Relaxed point defects in SmScO3 (Pnma)

Each is one defect in a periodic cell, named by the atoms that it adds and removes. Nearby atoms may have rearranged, and its site needn't be the most stable one. Unless it was free, the lattice is the bulk crystal's, which may come from another functional.

One O vacancy (O47Sc16Sm16, charge +2), loosely relaxed in r2SCAN:
79
Lattice="0 0 11.0256 -5.7736 -7.9665 5.5128 5.7736 -7.9665 5.5128" pbc="T T T"
Sm -0.338 -1.964 2.879
O 1.144 -3.474 3.831
O -1.746 -3.465 4.453
O -0.267 -5.975 4.868
Sc 5.767 -7.973 5.518
Sc -0.006 -3.979 5.51
Sm -2.551 -5.973 5.597
Sm 3.213 -5.969 5.607
O 0.281 -1.981 6.143
O 1.724 -7.473 6.596
O 1.725 -4.476 6.595
O -4.061 -7.384 6.697
O 4.589 -7.458 7.161
O -1.206 -7.426 7.194
O -1.201 -4.518 7.196
O -2.597 -10.003 7.554
O 3.162 -9.952 7.653
Sc -2.882 -8.174 8.176
Sm 0.347 -5.974 8.153
Sc 2.891 -11.928 8.31
Sc 2.871 -7.949 8.259
Sc 2.873 -4.003 8.26
Sm -0.301 -10.005 8.358
Sm -0.302 -1.948 8.353
O 2.617 -5.975 8.922
O 1.137 -8.47 9.347
O -4.594 -8.35 9.329
O 1.13 -3.484 9.342
O 1.167 -11.455 9.394
O -1.73 -11.44 9.935
O -1.776 -8.428 9.911
O 4.051 -8.411 9.927
O -1.783 -3.536 9.918
O -0.347 -5.977 10.339
O -0.261 -13.943 10.391
Sm 2.535 -9.88 10.857
Sc -0.005 -11.947 11.036
Sm -3.212 -9.956 10.965
Sc -0.008 -7.968 11.012
Sc -5.751 -7.945 11.034
Sc -0.007 -3.985 11.012
Sm 3.252 -5.971 11.118
Sm -2.487 -5.964 11.339
O 0.264 -9.957 11.695
O 0.262 -1.994 11.692
O -4.016 -7.493 12.131
O 1.741 -7.469 12.087
O 1.741 -4.485 12.086
O 1.711 -12.544 12.217
O -1.18 -12.46 12.682
O 4.646 -7.474 12.709
O -1.166 -7.443 12.69
O -1.161 -4.509 12.696
O 3.176 -9.916 13.07
O -2.613 -9.966 13.164
Sm 0.232 -13.948 13.638
Sc 2.887 -11.745 13.69
Sm 0.355 -5.979 13.698
Sc -2.883 -7.987 13.82
Sc 2.888 -7.946 13.782
Sc 2.889 -4.004 13.783
Sm -0.341 -9.986 13.905
O -3.131 -5.975 14.391
O 2.624 -5.975 14.422
O 1.178 -11.553 14.845
O -4.606 -8.464 14.904
O 1.146 -8.473 14.861
O -1.725 -11.501 15.443
O 4.044 -8.479 15.444
O -1.747 -8.481 15.479
O -0.213 -13.941 15.885
Sm -3.241 -10.043 16.367
Sc 0.02 -11.968 16.547
Sm 2.562 -9.972 16.477
Sc -0.005 -7.971 16.537
O 0.282 -9.965 17.173
O 1.756 -12.42 17.645
O -1.123 -12.441 18.227
Sm 0.343 -13.942 19.215

One O vacancy (O47Sc16Sm16), loosely relaxed in r2SCAN:
79
Lattice="0 0 11.0256 -5.7736 -7.9665 5.5128 5.7736 -7.9665 5.5128" pbc="T T T"
Sm -0.349 -1.995 2.851
O 1.135 -3.496 3.826
O -1.755 -3.502 4.455
O -0.265 -5.981 4.86
Sc 0.002 -3.987 5.515
Sm -2.538 -5.971 5.606
Sm 3.235 -5.971 5.603
O 0.275 -1.992 6.156
O -4.014 -7.491 6.572
O 1.757 -7.488 6.581
O 1.747 -4.484 6.589
O -1.131 -7.486 7.188
O 4.62 -7.48 7.18
O -1.13 -4.473 7.205
O -2.616 -9.962 7.609
O 3.152 -9.958 7.656
Sm 0.347 -5.983 8.171
Sc 2.884 -11.951 8.28
Sc -2.884 -7.973 8.26
Sc 2.89 -7.96 8.276
Sc -2.879 -3.985 8.259
Sm -0.346 -9.956 8.367
Sm -0.343 -1.982 8.359
O -3.149 -5.972 8.891
O 2.618 -5.972 8.921
O 1.135 -11.452 9.348
O -4.636 -8.452 9.334
O 1.131 -8.443 9.341
O 1.143 -3.478 9.346
O -1.75 -11.459 9.945
O -1.748 -8.463 9.939
O 4.022 -8.444 9.957
O -1.758 -3.492 9.952
O -0.263 -13.939 10.382
O -0.28 -5.969 10.371
Sm -3.228 -9.964 10.927
Sm 2.532 -9.958 10.928
Sc -0.003 -11.945 11.03
Sc -5.768 -7.966 11.024
Sc -0.012 -7.959 11.026
Sc 0 -3.981 11.019
Sm 3.237 -5.981 11.125
Sm -2.563 -5.938 11.105
O 0.256 -9.953 11.675
O 0.262 -1.987 11.67
O 1.75 -12.431 12.105
O -4.022 -7.47 12.095
O 1.742 -7.476 12.099
O 1.748 -4.478 12.095
O -1.146 -12.445 12.7
O -1.15 -7.45 12.692
O 4.633 -7.482 12.701
O -1.135 -4.452 12.711
O -2.616 -9.958 13.13
O 3.151 -9.965 13.129
Sm 0.349 -13.95 13.687
Sm 0.34 -5.963 13.674
Sc -2.883 -11.951 13.778
Sc -2.877 -7.962 13.77
Sc 2.878 -7.974 13.78
Sc 2.886 -3.984 13.778
Sm -0.341 -9.982 13.891
O -3.156 -5.975 14.436
O 2.612 -5.979 14.425
O -4.635 -8.447 14.847
O 1.148 -8.492 14.86
O -1.725 -11.445 15.448
O -1.743 -8.455 15.456
O 4.034 -8.446 15.451
O -0.255 -13.94 15.893
Sm -3.23 -9.958 16.429
Sm 2.565 -9.94 16.464
Sc -5.77 -7.963 16.535
Sc 0.008 -7.975 16.529
Sc 0.004 -11.948 16.554
O 0.277 -9.967 17.177
O 1.734 -12.44 17.633
O -1.141 -12.449 18.211
Sm 0.345 -13.951 19.205

One O vacancy (O47Sc16Sm16, charge -2), loosely relaxed in r2SCAN:
79
Lattice="0 0 11.0256 -5.7736 -7.9665 5.5128 5.7736 -7.9665 5.5128" pbc="T T T"
Sm -0.348 -2.012 2.862
O 1.14 -3.499 3.84
O -1.761 -3.541 4.492
O -0.259 -5.962 4.874
Sc -0.007 -3.982 5.542
Sm 3.237 -5.981 5.602
Sm -2.522 -5.945 5.654
O 0.278 -1.995 6.174
O -4.013 -7.493 6.565
O 1.739 -7.471 6.591
O 1.744 -4.488 6.594
O 4.583 -7.506 7.136
O -1.146 -7.455 7.211
O -1.119 -4.427 7.245
O -2.615 -9.953 7.612
O 3.149 -9.986 7.773
Sm 0.338 -5.953 8.175
Sm -0.343 -9.971 8.329
Sc -2.888 -7.961 8.268
Sc 2.891 -7.958 8.274
Sm -0.407 -2.055 8.371
O -3.171 -5.975 8.925
O 2.628 -5.971 8.934
O 1.118 -11.469 9.327
O -4.624 -8.486 9.347
O 1.122 -8.46 9.339
O 1.151 -3.495 9.352
O -1.761 -11.462 9.947
O -1.75 -8.467 9.945
O 4.046 -8.475 9.949
O -1.718 -3.449 9.972
O -0.266 -13.948 10.348
O -0.281 -5.963 10.367
Sm -3.229 -9.963 10.934
Sm 2.527 -9.977 10.899
Sc 0 -11.964 11.019
Sc -5.766 -7.971 11.023
Sc -0.007 -7.963 11.032
Sc -0.011 -3.975 11.026
Sm -2.548 -5.971 11.12
Sm 3.296 -5.921 11.136
O 0.264 -9.96 11.67
O 0.263 -1.984 11.686
O 1.749 -12.425 12.052
O -4.02 -7.485 12.105
O 1.745 -7.436 12.07
O 1.754 -4.456 12.098
O -1.202 -12.485 12.635
O 4.619 -7.457 12.679
O -1.179 -7.383 12.652
O -1.115 -4.444 12.742
O -2.583 -9.971 13.122
O 3.097 -9.945 13.102
Sm 0.338 -13.951 13.675
Sm 0.354 -5.981 13.695
Sc -2.875 -11.95 13.775
Sc -2.848 -7.989 13.788
Sc 2.865 -7.967 13.753
Sc -2.887 -4.015 13.801
Sc 2.721 -11.883 13.898
Sm -0.263 -10.083 13.905
O 2.625 -5.965 14.414
O -3.158 -6 14.469
O -4.633 -8.505 14.84
O 1.088 -8.391 14.791
O 4.05 -8.43 15.391
O -1.744 -11.465 15.461
O -1.756 -8.46 15.485
O -0.239 -13.973 15.895
Sc 0.126 -11.937 16.431
Sm -3.23 -9.964 16.429
Sc -5.762 -7.967 16.51
Sc 0.002 -7.972 16.526
Sm 2.601 -9.843 16.551
O 0.288 -9.931 17.184
O 1.76 -12.488 17.654
O -1.129 -12.424 18.21
Sm 0.355 -13.935 19.16
Sc -2.869 -11.949 19.283

One O vacancy (O47Sc16Sm16, charge -4), loosely relaxed in r2SCAN:
79
Lattice="0 0 11.0256 -5.7736 -7.9665 5.5128 5.7736 -7.9665 5.5128" pbc="T T T"
Sm -0.387 -1.989 2.876
O 1.148 -3.48 3.812
O -1.747 -3.494 4.434
O -0.245 -5.976 4.829
Sc 0.031 -7.957 5.51
Sc 0.031 -3.992 5.504
Sm -2.512 -5.978 5.694
Sm 3.241 -5.984 5.661
O 0.271 -1.962 6.108
O -3.992 -7.601 6.464
O 1.764 -7.506 6.567
O 1.769 -4.45 6.551
O -1.047 -7.602 7.202
O 4.593 -7.508 7.164
O -1.054 -4.349 7.189
O 3.12 -9.974 7.585
O -2.602 -9.957 7.678
Sc -2.858 -11.929 8.281
Sm -0.378 -9.888 8.304
Sc 2.858 -7.977 8.279
Sc -2.854 -7.64 8.336
Sm 0.216 -5.962 8.292
Sc -2.861 -4.3 8.334
Sc 2.861 -3.972 8.271
Sm -0.379 -2.057 8.302
O 2.589 -5.975 8.913
O 1.086 -11.448 9.276
O -4.66 -8.463 9.291
O 1.093 -3.524 9.333
O 1.115 -8.452 9.364
O -1.741 -11.39 9.939
O 4 -8.509 9.942
O -1.765 -8.335 10.067
O -1.773 -3.615 10.055
O -0.334 -13.941 10.319
O -0.058 -5.976 10.587
Sm -3.247 -9.897 10.864
Sc 0.009 -11.952 11.007
Sm 2.549 -10.046 11.027
Sc 0.013 -7.997 11.082
Sm -2.427 -5.973 11.068
Sm 3.169 -5.975 11.111
Sc 0.013 -3.949 11.078
O 0.27 -9.967 11.705
O 0.265 -1.981 11.696
O 1.787 -12.321 11.954
O -4.046 -7.468 12.1
O 1.776 -7.504 12.144
O 1.779 -4.429 12.13
O -1.182 -12.427 12.664
O 4.624 -7.464 12.677
O -1.064 -7.558 12.824
O -1.078 -4.408 12.802
O -2.654 -9.949 13.094
O 3.169 -9.963 13.186
Sm 0.384 -13.943 13.632
Sm 0.384 -5.971 13.663
Sc 2.919 -7.99 13.797
Sc -2.908 -7.935 13.776
Sc -2.908 -4.018 13.773
Sm -0.386 -9.938 13.902
O -3.229 -5.975 14.473
O 2.634 -5.972 14.459
O 1.087 -11.457 14.787
O -4.677 -8.476 14.793
O 1.16 -8.473 14.853
O -1.783 -11.41 15.452
O -1.75 -8.451 15.471
O 4.034 -8.522 15.454
O -0.442 -13.946 15.824
Sm 2.526 -10.019 16.383
Sc 0.029 -15.862 16.48
Sc 0.028 -12.021 16.472
Sc -5.762 -7.965 16.521
Sm -3.222 -9.869 16.554
O 0.268 -9.989 17.134
O 1.726 -12.444 17.611
O -1.155 -12.455 18.182
Sm 0.339 -13.936 19.168

One O vacancy (O47Sc16Sm16, charge -3, atomic moments summing to 0.6 μB), loosely relaxed in r2SCAN:
79
Lattice="0 0 11.0256 -5.7736 -7.9665 5.5128 5.7736 -7.9665 5.5128" pbc="T T T"
Sm -0.368 -1.976 2.867
O 1.15 -3.459 3.819
O -1.74 -3.493 4.425
O -0.249 -5.982 4.828
Sc 0.031 -3.998 5.498
Sm 3.234 -5.987 5.649
Sm -2.521 -5.981 5.668
O 0.268 -1.977 6.124
O -3.988 -7.602 6.453
O 1.757 -7.503 6.573
O 1.764 -4.461 6.56
O -1.062 -7.573 7.186
O 4.595 -7.497 7.154
O -1.064 -4.386 7.18
O 3.142 -9.972 7.593
O -2.613 -9.949 7.666
Sc -2.868 -11.928 8.286
Sm -0.385 -9.895 8.333
Sc 2.86 -7.978 8.274
Sc -2.855 -7.696 8.301
Sm 0.237 -5.972 8.279
Sc -2.861 -4.263 8.305
Sc 2.861 -3.98 8.27
Sm -0.385 -2.061 8.326
O 2.598 -5.979 8.918
O 1.092 -11.454 9.275
O -4.67 -8.391 9.303
O 1.104 -3.524 9.335
O 1.125 -8.456 9.36
O -1.743 -11.394 9.943
O 4.009 -8.496 9.944
O -1.753 -8.361 10.035
O -1.766 -3.603 10.029
O -0.324 -13.943 10.321
O -0.085 -5.981 10.56
Sm -3.239 -9.894 10.887
Sc 0.009 -11.96 11.005
Sm 2.547 -10.041 11.007
Sc 0.014 -7.999 11.074
Sm -2.433 -5.978 11.087
Sm 3.185 -5.976 11.12
Sc 0.011 -3.959 11.069
O 0.273 -9.972 11.699
O 0.262 -1.983 11.686
O 1.79 -12.333 11.953
O -4.026 -7.491 12.076
O 1.775 -7.497 12.141
O 1.778 -4.44 12.127
O -1.175 -12.433 12.665
O 4.624 -7.475 12.695
O -1.079 -7.538 12.792
O -1.089 -4.431 12.779
O -2.635 -9.959 13.102
O 3.16 -9.979 13.173
Sm 0.313 -13.948 13.694
Sm 0.379 -5.977 13.656
Sc 2.908 -7.999 13.799
Sc -2.901 -7.947 13.775
Sc -2.899 -4.014 13.771
Sm -0.371 -9.972 13.894
O -3.219 -5.981 14.459
O 2.626 -5.976 14.455
O 1.089 -11.531 14.809
O -4.677 -8.473 14.784
O 1.159 -8.502 14.856
O -1.775 -11.435 15.46
O -1.74 -8.469 15.453
O 4.031 -8.527 15.454
O -0.37 -13.948 15.884
Sm 2.535 -10.028 16.401
Sc -0.001 -15.907 16.519
Sc -0.002 -11.983 16.515
Sm -3.228 -9.883 16.533
Sc -5.762 -7.966 16.515
Sc 0.03 -7.963 16.527
O 0.266 -9.983 17.153
O 1.743 -12.435 17.59
O -1.154 -12.453 18.204
Sm 0.344 -13.942 19.175

One O vacancy (O47Sc16Sm16, charge -1, atomic moments summing to 0.7 μB), loosely relaxed in r2SCAN:
79
Lattice="0 0 11.0256 -5.7736 -7.9665 5.5128 5.7736 -7.9665 5.5128" pbc="T T T"
Sc -2.886 -4.004 2.775
Sm -0.346 -2.004 2.857
O 1.139 -3.497 3.837
O -1.762 -3.528 4.48
O -0.263 -5.97 4.871
Sc -0.002 -3.983 5.532
Sm -2.531 -5.951 5.636
Sm 3.237 -5.984 5.604
O 0.277 -1.995 6.17
O -4.015 -7.485 6.571
O 1.751 -7.489 6.585
O 1.742 -4.492 6.593
O -1.14 -7.464 7.198
O 4.598 -7.5 7.155
O -1.128 -4.441 7.231
O -2.615 -9.955 7.611
O 3.151 -9.975 7.723
Sm 0.339 -5.962 8.175
Sm -0.341 -9.966 8.341
Sc -2.886 -7.967 8.263
Sc 2.89 -7.957 8.283
Sm -0.38 -2.028 8.37
O -3.162 -5.973 8.911
O 2.622 -5.974 8.93
O 1.127 -11.46 9.34
O -4.629 -8.472 9.341
O 1.126 -8.456 9.343
O 1.145 -3.493 9.349
O -1.755 -11.457 9.946
O -1.749 -8.462 9.941
O 4.038 -8.469 9.951
O -1.734 -3.462 9.966
O -0.264 -13.943 10.361
O -0.28 -5.965 10.369
Sm -3.227 -9.959 10.93
Sm 2.528 -9.969 10.914
Sc -0.004 -11.956 11.025
Sc -5.768 -7.972 11.024
Sc -0.008 -7.96 11.03
Sc -0.005 -3.979 11.025
Sm -2.551 -5.966 11.116
Sm 3.275 -5.941 11.134
O 0.259 -9.956 11.677
O 0.263 -1.986 11.679
O 1.749 -12.423 12.077
O -4.022 -7.481 12.102
O 1.743 -7.447 12.083
O 1.755 -4.459 12.095
O -1.18 -12.474 12.661
O 4.623 -7.463 12.686
O -1.167 -7.413 12.672
O -1.124 -4.45 12.73
O -2.602 -9.967 13.125
O 3.116 -9.952 13.119
Sm 0.34 -13.962 13.678
Sm 0.35 -5.975 13.689
Sc -2.879 -11.953 13.775
Sc 2.8 -11.915 13.843
Sc -2.865 -7.977 13.782
Sc 2.873 -7.967 13.763
Sm -0.319 -10.011 13.895
O 2.622 -5.968 14.418
O -3.158 -5.991 14.458
O -4.631 -8.487 14.845
O 1.112 -8.429 14.82
O 4.046 -8.433 15.415
O -1.735 -11.46 15.452
O -1.746 -8.467 15.467
O -0.245 -13.963 15.893
Sm -3.229 -9.967 16.429
Sc 0.081 -11.944 16.481
Sm 2.597 -9.876 16.523
Sc -5.762 -7.964 16.521
Sc 0.002 -7.971 16.529
O 0.285 -9.943 17.176
O 1.753 -12.472 17.65
O -1.13 -12.427 18.209
Sm 0.348 -13.937 19.175
Sc -2.876 -11.948 19.288

One O vacancy (O47Sc16Sm16, charge +1, atomic moments summing to 0.4 μB), relaxed in r2SCAN:
79
Lattice="0 0 11.0256 -5.7736 -7.9665 5.5128 5.7736 -7.9665 5.5128" pbc="T T T"
Sc -0.003 -0.003 0.006
Sc -2.883 -3.981 2.774
Sm -0.343 -1.972 2.869
O 1.14 -3.479 3.829
O -1.744 -3.473 4.44
O -0.267 -5.975 4.859
Sc -0.001 -3.982 5.508
Sm -2.542 -5.976 5.612
Sm 3.223 -5.977 5.608
O 0.277 -1.985 6.151
O 1.735 -7.477 6.593
O -4.05 -7.421 6.649
O 1.739 -4.473 6.589
O 4.615 -7.465 7.183
O -1.175 -7.448 7.185
O -1.171 -4.496 7.188
O -2.611 -9.97 7.592
O 3.157 -9.957 7.638
Sc -2.886 -8.076 8.22
Sm 0.337 -5.974 8.164
Sc 2.878 -7.956 8.265
Sc 2.879 -3.996 8.265
Sm -0.323 -9.986 8.362
Sm -0.323 -1.967 8.359
O 2.608 -5.975 8.921
O 1.138 -8.471 9.347
O -4.615 -8.395 9.334
O 1.136 -3.482 9.345
O 1.154 -11.458 9.371
O -1.742 -11.447 9.947
O -1.761 -8.436 9.927
O 4.036 -8.43 9.942
O -1.766 -3.519 9.937
O -0.269 -13.943 10.384
O -0.296 -5.976 10.36
Sm 2.538 -9.916 10.89
Sc -0.003 -11.95 11.034
Sm -3.218 -9.951 10.951
Sc -5.762 -7.953 11.032
Sc -0.005 -7.968 11.019
Sc -0.005 -3.982 11.02
Sm 3.239 -5.977 11.118
Sm -2.513 -5.972 11.218
O 0.264 -9.96 11.686
O 0.266 -1.992 11.686
O -4.02 -7.479 12.114
O 1.746 -7.479 12.094
O 1.749 -4.476 12.092
O 1.726 -12.497 12.163
O -1.157 -12.456 12.699
O -1.159 -7.453 12.688
O 4.644 -7.482 12.714
O -1.158 -4.498 12.69
O 3.162 -9.949 13.107
O -2.617 -9.963 13.151
Sm 0.297 -13.946 13.662
Sc 2.885 -11.843 13.735
Sm 0.345 -5.977 13.684
Sc -2.882 -7.968 13.798
Sc 2.886 -7.958 13.785
Sc 2.885 -3.992 13.784
Sm -0.344 -9.978 13.894
O -3.148 -5.974 14.426
O 2.619 -5.974 14.424
O 1.158 -11.514 14.85
O -4.618 -8.462 14.884
O 1.141 -8.468 14.856
O -1.742 -11.486 15.459
O -1.741 -8.476 15.461
O 4.035 -8.47 15.455
O -0.243 -13.941 15.889
Sm -3.236 -9.997 16.401
Sc 0.01 -11.962 16.545
Sm 2.553 -9.963 16.464
Sc -0.002 -7.969 16.535
O 0.276 -9.963 17.179
O 1.756 -12.436 17.624
O -1.127 -12.434 18.229
Sm 0.344 -13.942 19.211
